Relaxed structures from a DFT study of the gas-phase ligand exchange ZrF4 + BH3 → ZrHF3 + BH2F

They can include metastable forms and fragments. Learned potentials proposed many of the starting structures.

An intermediate (1 B, 4 F, 3 H and 1 Zr atoms, singlet), relaxed in ωB97X-D3(BJ):
9
pbc="F F F"
Zr 0.308 -0.394 0.919
F 1.243 0.782 2.07
F -1.045 1.083 0.113
F -0.994 -1.365 1.889
F 1.592 -1.681 0.382
B -0.424 0.534 -1.169
H -0.654 -0.69 -1.071
H -0.824 1.031 -2.171
H 0.798 0.699 -0.962
